Relaxed structures: amorphous Fe56Co20B16P8

A learned potential made each cell by melting and quenching, and DFT then relaxed it at 0 K.

A cell of the glass, with its volume free (16 B, 20 Co, 56 Fe and 8 P atoms), relaxed in r2SCAN:
100
Lattice="10.2076 0 0 0 10.2076 0 0 0 10.2076" pbc="T T T"
Fe 3.759 0.355 0.041
P 7.985 0.07 0.068
B 1.436 0.158 0.073
B 4.912 5.776 0.151
B 7.481 5.815 0.603
Co 6.012 9.23 0.607
Fe 9.852 1.075 0.652
Fe 5.95 4.192 0.726
P 0.041 7.45 0.683
B 7.997 4.137 1.045
Co 9.472 5.427 1.119
Fe 4.035 8.042 1.108
Fe 5.887 1.344 1.22
Fe 1.735 5.971 1.25
Fe 8.045 7.978 1.325
Co 3.941 2.613 1.473
B 2.343 9.612 1.46
Co 6.012 6.814 1.605
Fe 1.739 1.352 1.746
Fe 9.654 3.056 1.939
Fe 1.933 3.738 1.902
Fe 4.045 5.298 1.969
Fe 0.174 9.341 2.097
Fe 8.024 0.49 2.377
Co 7.245 2.906 2.418
Fe 3.974 0.088 2.531
B 5.399 3.556 2.59
Co 2.155 7.954 2.552
B 10.169 1.138 2.811
B 0.411 4.824 2.848
Co 6.09 9.207 2.938
Fe 9.848 6.824 2.995
B 2.994 2.09 3.203
Fe 6.565 5.222 3.226
B 6.99 7.344 3.301
Fe 5.243 1.729 3.631
Fe 8.76 4.414 3.697
Fe 2.128 5.77 3.745
Fe 4.669 6.964 3.734
Co 8.403 8.773 3.725
Fe 1.815 0.164 3.825
P 8.646 2.144 3.886
Fe 3.891 3.963 3.936
Fe 0.987 2.806 3.975
P 2.967 8.228 4.482
Fe 9.753 0.369 4.798
Fe 0.446 8.184 4.784
Fe 6.677 3.249 4.932
Co 8.287 6.694 4.922
Co 4.583 9.825 4.91
Co 7.213 0.715 5
Co 3.261 1.697 5.139
Fe 0.107 5.346 5.163
Fe 6.29 8.107 5.166
B 3.659 5.438 5.525
Fe 5.76 5.522 5.476
B 8.003 4.823 5.601
B 5.366 1.509 5.735
Fe 2.075 3.973 5.746
Fe 9.187 2.839 5.947
Co 2.091 6.783 5.969
Fe 8.317 8.818 6.244
Fe 2.383 9.532 6.161
Co 1.198 1.512 6.307
Fe 4.651 3.468 6.331
Fe 4.489 7.1 6.729
Fe 6.011 9.995 6.829
B 6.885 4.363 6.87
P 0.169 9.715 6.956
B 0.972 5.509 7.054
Fe 7.29 6.46 7.182
Fe 9.969 7.338 7.22
Fe 6.591 2.34 7.336
Fe 8.402 0.758 7.391
Fe 4.036 1.081 7.442
Co 9.183 5.025 7.357
B 6.137 8.064 7.387
Co 2.977 5.236 7.559
Fe 0.918 3.629 7.832
P 3.061 3.093 7.91
P 2.51 7.821 7.854
Fe 5.278 4.958 8.245
P 8.913 2.931 8.265
Fe 2.106 10.029 8.372
Fe 0.266 1.336 8.555
Fe 7.531 8.805 8.63
Fe 4.552 8.873 8.643
Fe 6.118 0.662 9.041
Fe 7.489 4.562 9.068
Fe 1.004 5.987 9.115
Fe 4.927 2.668 9.339
Fe 8.715 6.753 9.277
Fe 9.905 9.176 9.32
Co 3.581 6.687 9.373
Co 6.152 7.051 9.392
Fe 2.197 2.158 9.766
Fe 3.198 4.409 9.949
Co 7.794 2.359 10.148
Co 0.263 3.587 10.065
Fe 1.954 8.332 10.11

A cell of the glass, with its volume free (16 B, 20 Co, 56 Fe and 8 P atoms), relaxed in r2SCAN:
100
Lattice="10.1952 0 0 0 10.1952 0 0 0 10.1952" pbc="T T T"
B 9.091 6.427 0.1
Fe 2.84 4.419 0.221
B 4.82 8.919 0.303
Fe 4.444 6.594 0.36
Fe 8.562 4.155 0.592
B 6.232 7.936 0.616
Co 7.226 6.125 0.703
Fe 5.384 4.407 0.862
B 0.78 8.447 1.102
Fe 4.113 0.503 1.18
P 7.969 0.469 1.356
B 0.237 3.821 1.432
Co 2.05 6.72 1.441
Fe 8.542 8.171 1.419
Fe 1.702 1.958 1.618
Fe 6.446 2.203 1.561
Fe 10.157 0.027 1.794
Co 9.96 5.911 1.774
Fe 9.135 2.266 1.932
Co 3.906 2.819 1.866
Fe 4.232 8.099 2.077
Fe 6.177 9.597 2.247
Fe 2.147 9.606 2.289
Co 1.808 4.225 2.491
Co 7.182 4.491 2.549
Fe 3.974 5.438 2.647
Fe 6.185 7 2.597
B 3.072 1.184 3.006
Co 0.517 7.815 3.067
B 2.61 7.752 3.26
Fe 9.415 4.269 3.405
Fe 5.055 1.322 3.557
Fe 5.338 3.596 3.597
Co 8.411 6.435 3.555
Fe 0.62 1.927 3.749
Fe 7.598 2.21 3.702
Fe 8.724 0.135 3.771
B 5.825 5.578 3.946
Co 1.955 6.021 3.908
P 7.425 8.47 3.868
Fe 3.98 9.445 3.938
P 0.632 9.675 4.057
Fe 2.961 3.146 4.235
B 0.064 6.373 4.48
Fe 4.286 7.162 4.478
Co 2.435 0.628 4.868
Co 6.091 9.935 5.03
Fe 0.916 4.35 5.101
Fe 7.114 4.361 5.112
Co 9.288 8.18 5.217
Co 6.622 6.964 5.254
Fe 1.798 8.077 5.385
Fe 9.228 2.645 5.484
P 6.518 2.144 5.636
Fe 4.702 4.924 5.607
Fe 4.233 1.734 5.898
Fe 9.022 5.354 5.86
Fe 0.303 0.279 6.036
P 1.363 2.332 6.038
Fe 8.109 0.557 6.2
Fe 2.574 5.769 6.19
Fe 4.009 9.326 6.461
P 4.616 7.079 6.677
P 8.333 7.189 6.957
Fe 0.475 6.661 7.089
Co 6.862 8.834 7.142
Co 7.928 3.367 7.243
Fe 2.91 3.627 7.235
Fe 5.486 3.349 7.292
Fe 6.548 5.799 7.354
Fe 5.963 0.798 7.547
Co 2.257 1.091 7.542
Fe 0.481 4.021 7.548
Fe 9.493 9.06 7.638
P 1.607 9.219 7.73
Fe 9.621 1.526 7.928
Co 2.775 7.459 7.938
B 4.072 1.937 8.022
B 2.023 5.44 8.209
B 7.885 0.138 8.279
Fe 4.261 5.428 8.389
Fe 8.676 5.509 8.525
Fe 5.276 7.968 8.685
B 9.076 3.492 8.882
Fe 3.985 10.091 8.868
B 4.255 3.512 9.006
Co 6.723 4.084 9.208
Fe 7.878 7.821 9.181
B 6.105 6.105 9.34
Fe 0.472 7.599 9.494
Co 7.879 1.933 9.611
B 2.486 6.357 9.629
Fe 5.371 1.969 9.697
Fe 2.832 2.076 9.704
Fe 0.566 5.081 9.769
Co 9.175 9.975 9.818
Fe 1.35 0.102 9.857
Fe 6.548 9.925 9.875
Fe 0.312 2.431 9.982
Fe 2.797 8.451 10.184

A cell of the glass, with its volume free (16 B, 20 Co, 56 Fe and 8 P atoms), relaxed in r2SCAN:
100
Lattice="10.1966 0 0 0 10.1966 0 0 0 10.1966" pbc="T T T"
Co 9.794 1.972 0.07
Fe 0.018 9.38 0.069
Fe 0.379 6.773 0.246
Co 9.956 4.27 0.714
Fe 8.082 5.7 0.789
Fe 2.139 8.273 0.994
Co 4.234 6.794 1.068
P 1.675 3.094 1.249
Fe 8.485 7.994 1.235
Fe 3.769 10.084 1.248
Fe 2.131 5.435 1.258
Co 4.174 3.753 1.392
Fe 6.241 9.409 1.388
Fe 1.183 0.679 1.486
Fe 5.501 1.626 1.53
P 6.45 7.043 1.61
Fe 8.211 2.558 1.798
Fe 8.692 0.167 1.91
Fe 6.42 4.122 2.14
B 8.684 4.533 2.432
P 0.25 8.589 2.353
B 3.687 8.473 2.477
Co 9.919 6.389 2.582
Fe 2.951 1.698 2.769
P 4.376 5.247 2.996
Fe 0.177 3.104 3.061
Fe 2.238 7.052 3.092
Co 2.587 4.031 3.22
Co 7.471 5.962 3.338
Fe 5.149 7.402 3.405
Co 2.119 9.506 3.444
Co 4.682 10.126 3.38
B 1.076 5.252 3.495
Fe 7.807 8.306 3.529
Fe 6.901 0.662 3.609
B 8.879 1.599 3.698
Co 5.011 2.524 3.681
Co 7.702 3.259 4.032
B 8.818 10.117 4.199
Fe 0.58 0.913 4.357
Fe 9.293 4.97 4.408
B 1.907 2.547 4.51
Co 10.069 8.56 4.631
B 5.922 9.013 4.602
Fe 5.804 4.87 4.716
Co 3.338 6.045 4.893
B 1.922 8.046 5.045
Co 3.231 1.015 5.08
Fe 3.837 8.784 5.086
Fe 0.799 6.427 5.21
Co 1.481 4.319 5.287
Fe 9.84 2.833 5.538
Fe 3.787 3.545 5.505
P 6.09 2.755 5.618
Fe 5.954 7.042 5.633
Fe 7.606 9.147 5.691
Co 5.519 0.572 5.779
Fe 8.023 1.297 5.759
Fe 8.724 6.782 6.028
Fe 1.563 9.814 6.142
B 4.585 5.626 6.329
B 9.808 4.939 6.386
B 0.051 1.03 6.495
Fe 7.883 3.973 6.544
B 0.723 7.948 6.542
Co 1.755 2.263 6.652
Fe 2.981 7.478 6.928
B 1.022 4.15 7.173
Fe 5.279 8.87 7.185
Fe 9.501 9.444 7.202
Fe 2.906 4.929 7.281
P 7.257 7.711 7.423
Fe 5.603 4.289 7.537
Fe 3.332 0.036 7.557
Fe 6.429 1.994 7.763
Fe 3.844 2.434 7.802
Fe 0.484 6.235 7.828
Fe 8.845 1.818 7.879
Fe 7.266 9.939 8.098
Fe 4.948 6.526 8.21
Fe 9.63 3.925 8.254
Fe 7.573 5.694 8.271
Fe 0.913 0.958 8.495
Co 1.356 8.455 8.465
Co 8.979 7.683 8.907
B 9.018 0.316 9.153
Fe 1.638 3.72 9.156
Fe 2.542 6.48 9.247
Fe 5.103 0.433 9.264
Co 3.805 4.533 9.436
B 9.326 5.564 9.371
Fe 4.048 8.425 9.389
Fe 7.626 3.636 9.494
Fe 6.512 7.931 9.62
P 5.375 2.857 9.696
P 2.373 9.999 9.715
Fe 7.359 1.267 10.115
B 7.988 9.453 10.122
Fe 3.154 1.929 10.165
Fe 5.865 5.289 10.159

A cell of the glass, with its volume free (16 B, 20 Co, 56 Fe and 8 P atoms), relaxed in r2SCAN:
100
Lattice="10.1999 0 0 0 10.1999 0 0 0 10.1999" pbc="T T T"
Co 7.154 3.762 0.181
Co 1.996 9.006 0.349
Fe 3.521 1.734 0.41
Fe 10.014 7.728 0.359
Fe 9.669 10.177 0.558
Fe 5.633 0.293 0.766
Co 3.111 4.332 0.777
P 5.342 4.941 0.937
Fe 8.587 5.821 0.862
Co 4.35 8.088 0.897
B 3.685 9.916 1.189
Co 9.142 3.692 1.329
Co 6.47 6.782 1.301
Fe 7.632 8.981 1.254
Fe 5.445 2.67 1.511
Fe 2.111 6.787 1.458
Fe 7.683 1.615 1.601
B 2.003 2.777 1.671
Fe 0.133 1.874 1.93
Co 2.052 0.642 2.011
B 0.024 6.479 2.028
B 3.588 2.783 2.298
Fe 0.851 4.504 2.301
Fe 0.563 8.878 2.432
B 3.896 6.891 2.452
Co 7.029 4.182 2.601
P 8.982 0.094 2.855
Co 4.4 0.819 2.938
Fe 8.653 7.652 2.943
Co 3.016 8.78 2.862
Fe 5.547 8.186 3.016
Fe 3.028 4.904 3.099
Fe 6.776 0.147 3.294
Fe 5.241 5.61 3.282
B 6.511 2.309 3.417
Fe 9.017 5.215 3.485
Fe 2.193 2.52 3.754
Fe 8.658 2.661 3.789
Fe 0.802 7.002 3.872
B 2.613 0.369 3.99
Fe 4.736 3.112 3.971
P 7.106 6.462 3.955
Fe 0.496 0.785 4.147
Fe 3.174 6.94 4.486
Fe 9.406 9.032 4.843
Fe 4.445 9.413 4.818
B 3.897 1.483 4.875
Fe 0.908 4.958 5
Fe 7.016 8.602 4.98
Fe 1.708 8.971 5.104
Fe 6.809 3.951 5.195
P 0.47 2.723 5.261
P 4.445 4.864 5.275
Fe 6.069 1.256 5.368
Fe 5.386 6.995 5.566
Fe 8.911 6.498 5.727
Fe 8.752 1.261 5.826
Co 2.169 1.207 5.903
Fe 2.61 3.659 6.026
B 1.548 6.964 5.968
B 0.452 0.065 6.137
Fe 8.981 3.958 6.238
Fe 4.739 2.844 6.651
Fe 3.305 8.298 6.743
Fe 3.145 5.951 6.805
P 8.121 9.255 6.796
P 3.945 0.426 6.862
Fe 0.204 8.203 6.992
Fe 5.733 9.299 7.056
B 7.659 5.261 7.259
Co 0.752 5.477 7.345
Fe 5.406 5.083 7.378
Co 7.138 7.262 7.384
B 8.831 2.37 7.632
Fe 0.679 2.784 7.626
Fe 6.965 3.233 7.84
Fe 1.816 9.882 7.791
P 4.961 7.285 7.927
Fe 9.819 0.511 7.986
Co 7.458 0.819 7.968
Fe 2.892 1.989 8.243
Fe 5.269 1.204 8.549
Fe 2.64 4.4 8.547
Fe 9.157 6.556 8.519
Co 1.771 7.288 8.716
Co 9.054 4.254 8.805
Co 8.546 8.919 8.915
B 0.429 9.082 9.123
Fe 3.871 9.436 9.091
Fe 6.759 5.699 9.228
Co 4.9 3.549 9.28
Fe 6.16 8.593 9.491
Co 1.305 0.983 9.712
Fe 8.968 2.072 9.695
Fe 3.874 6.265 9.655
B 6.724 1.891 9.862
B 7.611 0.309 9.96
B 7.848 7.405 10.006
Fe 1.042 3.227 10.067
Co 0.694 5.513 10.135
